Relaxed surfaces of Hg3O3F5H5 (P21)

Miller indices refer to the conventional cell with roughly a = 5.0 Å, b = 7.0 Å, c = 10.6 Å, beta = 100.1°. A slab's termination, or an adsorbate's site, needn't be the most stable one. Unless it was free, the lattice is the bulk crystal's, which may come from another functional.

A (001) slab (10 F, 10 H, 6 Hg and 6 O atoms), relaxed in r2SCAN+rVV10:
32
Lattice="5.0377 0 0 0 6.9481 0 0 0 23.6249" pbc="T T F"
F 2.823 1.001 7.025
F 2.802 4.461 7.021
H 3.467 1.653 7.314
H 3.459 3.82 7.304
F 4.21 2.735 8.077
O 5.03 6.202 8.343
H 4.107 6.21 8.736
Hg 1.017 0.971 8.905
Hg 1.012 4.512 8.928
H 2.861 2.762 8.972
O 2.003 2.753 9.473
F 2.756 6.243 9.534
O 4.591 4.224 11.226
F 0.257 0.799 11.281
H 0.438 4.211 11.718
Hg 3.514 2.507 11.83
Hg 3.573 5.981 11.795
H 1.611 0.737 11.907
F 1.792 4.273 12.344
O 2.497 0.75 12.399
F 4.331 2.769 14.091
O 0.047 6.227 14.152
Hg 1.038 1.038 14.697
Hg 1.033 4.445 14.72
H 4.226 6.236 14.652
H 2.98 2.736 14.889
O 2.057 2.728 15.282
F 2.877 6.209 15.548
H 3.628 0.346 16.321
H 3.62 5.127 16.31
F 4.285 0.987 16.604
F 4.264 4.475 16.6

A (101) slab (30 F, 30 H, 18 Hg and 18 O atoms), relaxed in r2SCAN+rVV10:
96
Lattice="6.9481 0 0 0 12.2721 0 0 0 28.7954" pbc="T T F"
F 1.107 8.771 7.614
F 6.028 1.336 8.054
F 6.234 5.317 8.399
H 0.684 8.283 8.354
H 6.144 12.188 8.468
H 6.031 2.132 8.701
O 6.161 11.2 8.657
F 2.681 12.172 8.726
H 6.141 4.407 8.811
H 2.645 1.07 8.936
F 2.615 2.139 9.165
O 6.048 3.195 9.539
Hg 0.976 10.595 9.525
Hg 4.432 10.654 9.539
O 0.337 7.914 9.758
O 2.746 9.761 10.233
Hg 2.019 6.906 10.293
Hg 5.611 6.916 10.258
Hg 0.824 3.141 10.68
Hg 4.363 3.193 10.688
O 3.832 5.966 10.725
F 0.827 0.469 11.145
F 4.404 0.485 11.162
H 2.747 9.405 11.174
F 0.342 5.464 11.465
F 6.077 10.299 11.659
H 1.541 0.499 11.816
H 3.68 0.511 11.825
O 2.609 3.245 11.831
H 3.859 5.872 11.75
F 2.663 8.292 12.232
H 2.625 2.353 12.268
H 6.134 8.899 12.374
H 0.291 10.65 12.432
F 6.124 2.695 12.521
H 4.963 10.642 12.472
F 2.609 0.833 12.716
H 0.407 5.375 12.909
O 6.127 8.061 12.911
F 1.113 10.637 12.962
F 4.15 10.643 13.025
H 6.109 1.33 13.111
F 4.021 5.661 13.175
O 6.107 0.458 13.631
O 0.461 5.313 13.927
Hg 4.342 8.042 13.993
Hg 0.935 8.05 14.008
Hg 5.705 4.172 14.417
Hg 2.231 4.284 14.378
Hg 0.868 0.415 14.803
Hg 4.409 0.406 14.787
O 3.935 3.144 14.868
O 2.632 7.998 15.164
F 0.547 2.795 15.62
H 2.635 7.127 15.684
F 0.676 10.086 15.77
F 4.587 10.092 15.833
O 2.653 0.395 15.884
H 3.882 3.081 15.886
F 6.083 7.623 16.08
F 2.65 5.762 16.275
H 1.489 10.086 16.323
H 3.765 10.078 16.363
H 2.66 11.83 16.421
H 6.099 6.104 16.527
F 6.137 0.165 16.563
H 0.385 2.585 17.045
O 6.083 5.212 16.964
H 0.206 7.946 16.97
H 5.015 7.957 16.98
F 2.602 10.43 17.136
F 3.816 2.993 17.33
F 0.93 7.971 17.633
H 6.221 11.324 17.621
F 4.301 7.988 17.651
O 0.358 2.491 18.071
Hg 0.889 5.264 18.107
Hg 4.298 5.315 18.115
Hg 2.137 1.54 18.538
Hg 5.493 1.551 18.502
O 6.22 10.967 18.563
O 3.811 0.543 19.038
O 2.574 5.261 19.256
Hg 0.958 10.075 19.256
Hg 4.45 10.134 19.27
F 6.089 6.317 19.63
H 6.119 7.386 19.859
H 2.667 4.05 19.985
H 2.557 6.324 20.094
F 6.155 8.557 20.07
O 2.687 9.529 20.139
H 2.67 8.541 20.328
H 4.158 0.174 20.442
F 2.76 3.14 20.396
F 2.554 7.12 20.742
F 4.581 11.958 21.181

A (001) slab (20 F, 20 H, 12 Hg and 12 O atoms), relaxed in r2SCAN+rVV10 with the first 40 atoms held:
64
Lattice="5.0377 0 0 0 6.9481 0 0 0 34.0144" pbc="T T F"
O 4.589 4.218 11.225
F 0.258 0.79 11.284
H 0.439 4.204 11.714
Hg 3.517 2.498 11.827
Hg 3.57 5.972 11.798
H 1.61 0.73 11.911
F 1.792 4.264 12.341
O 2.498 0.744 12.4
F 4.319 2.779 14.088
O 0.055 6.237 14.15
H 4.219 6.242 14.629
Hg 1.03 1.042 14.704
Hg 1.017 4.456 14.72
H 2.97 2.746 14.857
O 2.047 2.738 15.257
F 2.905 6.193 15.472
H 3.491 0.354 16.255
H 3.5 5.103 16.256
F 4.064 1.088 16.533
F 4.072 4.374 16.555
F 1.521 0.9 17.459
F 1.529 4.562 17.481
H 2.093 1.629 17.758
H 2.102 3.828 17.76
F 2.688 2.719 18.542
O 3.546 6.212 18.757
H 2.623 6.22 19.158
Hg 4.576 0.982 19.294
Hg 4.563 4.516 19.31
H 1.374 2.768 19.385
O 0.501 2.763 19.864
F 1.274 6.253 19.926
O 3.095 4.218 21.614
F 3.801 0.79 21.674
H 3.983 4.204 22.104
Hg 2.023 2.498 22.216
Hg 2.076 5.972 22.188
H 0.116 0.73 22.3
F 0.298 4.264 22.73
O 1.004 0.744 22.789
F 2.823 1.001 7.025
F 2.802 4.461 7.021
H 3.467 1.653 7.314
H 3.459 3.82 7.304
F 4.21 2.735 8.077
O 5.03 6.202 8.343
H 4.107 6.21 8.736
Hg 1.017 0.971 8.905
Hg 1.012 4.512 8.928
H 2.861 2.762 8.972
O 2.003 2.753 9.473
F 2.756 6.243 9.534
F 2.837 2.769 24.481
O 3.59 6.227 24.541
H 2.732 6.236 25.042
Hg 4.581 1.038 25.087
Hg 4.576 4.445 25.11
H 1.486 2.736 25.278
O 0.563 2.728 25.672
F 1.383 6.209 25.937
H 2.134 0.346 26.71
H 2.126 5.127 26.7
F 2.791 0.987 26.994
F 2.77 4.475 26.989
